Relaxed structures: Ca(OH)2 on PdS2

In the stack, the two sheets are strained by up to about 3% to share a cell.

The stack (Ca16H32O32Pd12S24), relaxed in r2SCAN+rVV10:
116
Lattice="12.3529 0 0 -5.6895 14.4552 0 0 0 21.7383" pbc="T T F"
S 5.835 0.745 6.994
S 9.031 0.993 7.001
S 0.762 3.16 6.981
S 3.966 3.403 6.995
S 8.055 5.554 6.993
S -1.1 5.811 6.992
S 2.986 7.973 6.999
S 6.176 8.219 6.984
S -2.075 10.379 6.992
S 1.126 10.637 7.005
S 5.203 12.784 6.994
S -3.943 13.039 6.992
Pd -2.839 7.222 7.648
Pd -4.262 10.841 7.646
Pd 6.663 14.449 7.646
Pd 3.65 1.203 7.656
Pd 7.291 2.408 7.665
Pd -1.421 3.617 7.662
Pd 2.221 4.817 7.662
Pd 5.867 6.025 7.658
Pd 0.801 8.438 7.663
Pd 4.442 9.635 7.668
Pd -0.624 12.046 7.666
Pd 3.021 13.251 7.671
S 10.612 1.416 8.301
S 1.457 1.66 8.267
S 5.546 3.826 8.298
S 8.742 4.082 8.325
S 0.472 6.239 8.301
S 3.676 6.485 8.309
S 7.768 8.638 8.266
S -1.39 8.901 8.314
S 2.693 11.052 8.328
S 5.906 11.303 8.302
S -2.374 13.457 8.314
S 0.827 13.72 8.312
H 4.437 0.187 10.527
H 10.586 0.171 10.539
H 7.568 1.959 10.51
H 4.561 3.761 10.545
H 10.732 3.793 10.517
H 1.512 5.563 10.542
H 7.714 5.583 10.52
H -1.516 7.373 10.53
H 4.653 7.396 10.536
H 1.648 9.213 10.516
H -1.39 10.994 10.516
H 4.812 11.023 10.545
H -4.406 12.81 10.518
H 1.782 12.814 10.543
H 1.393 2 10.565
H 7.785 9.181 10.562
O 10.594 0.132 11.502
O 4.416 0.153 11.489
O 1.388 1.953 11.527
O 7.568 1.96 11.474
O 4.523 3.766 11.508
O 10.718 3.757 11.48
O 1.524 5.567 11.504
O 7.68 5.573 11.483
O -1.52 7.369 11.493
O 4.676 7.383 11.499
O 1.628 9.172 11.479
O 7.821 9.2 11.524
O -1.391 10.998 11.48
O 4.766 10.98 11.505
O -4.428 12.797 11.482
O 1.759 12.791 11.504
Ca 0.309 0.168 12.635
Ca 6.486 0.171 12.627
Ca 3.456 1.979 12.642
Ca 9.636 1.973 12.625
Ca 0.432 3.784 12.641
Ca 6.604 3.785 12.628
Ca 3.585 5.595 12.638
Ca 9.753 5.587 12.629
Ca 0.553 7.395 12.629
Ca 6.733 7.402 12.635
Ca -2.47 9.209 12.633
Ca 3.698 9.201 12.632
Ca 0.675 11.008 12.627
Ca 6.848 11.016 12.638
Ca -2.355 12.819 12.622
Ca 3.825 12.815 12.642
O 2.38 0.187 13.773
O 8.552 0.194 13.77
O -0.654 2.001 13.773
O 5.533 1.998 13.77
O 2.5 3.81 13.779
O 8.675 3.802 13.765
O -0.531 5.614 13.769
O 5.656 5.613 13.773
O 2.617 7.42 13.773
O 8.804 7.417 13.771
O -0.401 9.226 13.769
O 5.768 9.228 13.775
O -3.431 11.037 13.771
O 2.74 11.03 13.773
O -0.284 12.84 13.765
O 5.894 12.842 13.777
H 2.372 0.171 14.736
H 8.545 0.177 14.732
H -0.659 1.982 14.736
H 5.523 1.981 14.733
H 2.492 3.791 14.742
H 8.669 3.788 14.728
H -0.536 5.596 14.732
H 5.644 5.596 14.736
H 2.613 7.404 14.735
H 8.792 7.401 14.734
H -0.411 9.21 14.732
H 5.762 9.21 14.737
H -3.439 11.02 14.734
H 2.734 11.014 14.735
H -0.292 12.824 14.728
H 5.887 12.823 14.739
